Relaxed structures: Pnma Ca2Sn(100) on Pcca BiGaO3(100)

1 cell of Ca2Sn(100) on 1 of BiGaO3(100), with [010] along [010]; the film is strained by +3.6% and +2.0% in the plane and −4.0% along its normal. The learned potential PET-MAD placed the film on the substrate, for up to three pairs of terminations. DFT then relaxed up to 6 Å on each side of the interface, with the rest of the substrate held and the rest of the film rigid, and the same atoms of each slab alone.

The interface (14 Bi, 24 Ca, 14 Ga, 42 O and 12 Sn atoms), relaxed in r2SCAN+rVV10:
106
Lattice="5.1431 0 0 0 9.8779 0 0 0 56" pbc="T T F"
O 3.679 4.163 7.115
O 3.116 6.975 7.222
O 1.654 9.649 7.238
Bi 4.786 5.827 7.568
Bi 0.261 1.045 8.001
Ga 2.668 8.46 8.139
Ga 2.75 3.908 8.642
O 0.973 4.083 8.819
O 4.213 9.347 8.751
O 3.402 2.423 9.514
O 3.691 5.306 9.721
O 1.954 7.8 9.745
O 1.083 0.722 9.995
Bi 0.038 8.764 10.733
Ga 2.596 1.407 10.829
Bi 0.042 3.749 10.794
Ga 2.566 6.405 10.8
O 1.085 5.54 11.485
O 3.913 0.478 11.677
O 1.838 2.521 12.126
O 3.322 7.296 12.246
O 3.956 4.435 12.651
O 1.187 9.374 12.651
Bi 0 1.125 13.492
Ga 2.572 3.549 13.492
Bi 0 6.064 13.492
Ga 2.572 8.488 13.492
O 1.187 4.435 14.333
O 3.956 9.374 14.333
O 3.289 2.47 14.845
O 1.854 7.408 14.845
O 1.187 0.504 15.357
O 3.956 5.443 15.357
Ga 2.572 1.39 16.198
Bi 0 3.814 16.198
Ga 2.572 6.329 16.198
Bi 0 8.753 16.198
O 3.956 0.504 17.039
O 1.187 5.443 17.039
O 1.854 2.47 17.552
O 3.289 7.408 17.552
O 3.956 4.435 18.064
O 1.187 9.374 18.064
Bi 0 1.125 18.905
Ga 2.572 3.549 18.905
Bi 0 6.064 18.905
Ga 2.572 8.488 18.905
O 1.187 4.435 19.746
O 3.956 9.374 19.746
O 1.79 7.306 20.12
O 3.255 2.535 20.33
O 1.196 0.518 20.755
O 4.114 5.563 20.909
Ga 2.559 6.339 21.489
Ga 2.493 1.457 21.65
Bi 5.11 3.79 21.666
Bi 5.095 8.799 21.652
O 3.954 0.663 22.5
O 1.548 5.202 22.534
O 3.14 7.747 22.543
O 1.673 2.416 23.026
O 1.026 9.527 23.566
O 4.173 3.929 23.692
Ga 2.367 3.991 23.741
Ga 2.489 8.513 24.039
Bi 4.903 1.111 24.441
O 3.691 9.364 25.147
Bi 0.19 6.044 25.246
O 1.937 7.279 25.296
O 1.633 4.422 25.362
Ca 2.721 8.439 26.975
Ca 2.397 4.352 27.393
Sn 5.04 6.336 28.313
Sn 2.482 1.41 28.57
Ca 5.103 9.61 29.236
Ca 5.04 3.309 30.044
Ca 2.484 6.935 30.495
Ca 2.488 0.895 31.698
Sn 2.487 4.035 32.253
Sn 5.061 8.976 32.371
Ca 5.058 5.809 32.943
Ca 5.061 2.063 34.039
Ca 2.49 8.164 34.383
Ca 2.49 4.415 35.48
Sn 2.491 1.249 36.054
Sn 5.061 6.185 36.16
Ca 5.063 9.35 36.733
Ca 5.06 3.222 37.834
Ca 2.489 6.999 38.177
Ca 2.488 0.866 39.271
Sn 2.487 4.035 39.844
Sn 5.061 8.976 39.962
Ca 5.058 5.809 40.534
Ca 5.061 2.063 41.629
Ca 2.49 8.164 41.974
Ca 2.49 4.415 43.071
Sn 2.491 1.249 43.644
Sn 5.061 6.185 43.751
Ca 5.063 9.345 44.287
Ca 5.063 3.184 45.41
Ca 2.492 7.013 45.849
Ca 2.49 0.686 46.767
Sn 5.062 8.958 47.469
Sn 2.488 3.873 47.657
Ca 5.056 5.883 48.153
Ca 5.055 2.058 48.902

The strained slab of Pnma Ca2Sn(100) alone (24 Ca and 12 Sn atoms), relaxed in r2SCAN+rVV10:
36
Lattice="5.1431 0 0 0 9.8779 0 0 0 35.84" pbc="T T F"
Ca 2.471 8.164 7.027
Ca 2.473 4.348 7.744
Sn 5.047 6.355 8.253
Sn 2.472 1.278 8.464
Ca 5.046 9.536 9.15
Ca 5.053 3.201 10.071
Ca 2.484 7.03 10.515
Ca 2.476 0.864 11.643
Sn 2.476 4.026 12.164
Sn 5.049 8.967 12.282
Ca 5.047 5.8 12.855
Ca 5.05 2.054 13.95
Ca 2.479 8.155 14.294
Ca 2.478 4.407 15.392
Sn 2.479 1.24 15.965
Sn 5.049 6.176 16.072
Ca 5.051 9.342 16.645
Ca 5.049 3.213 17.746
Ca 2.477 6.99 18.088
Ca 2.476 0.857 19.183
Sn 2.476 4.026 19.755
Sn 5.049 8.967 19.873
Ca 5.047 5.8 20.445
Ca 5.05 2.054 21.541
Ca 2.479 8.155 21.885
Ca 2.478 4.407 22.983
Sn 2.479 1.24 23.556
Sn 5.049 6.176 23.663
Ca 5.051 9.336 24.199
Ca 5.051 3.175 25.321
Ca 2.48 7.004 25.76
Ca 2.479 0.677 26.678
Sn 5.05 8.949 27.38
Sn 2.476 3.864 27.569
Ca 5.044 5.874 28.064
Ca 5.044 2.049 28.813
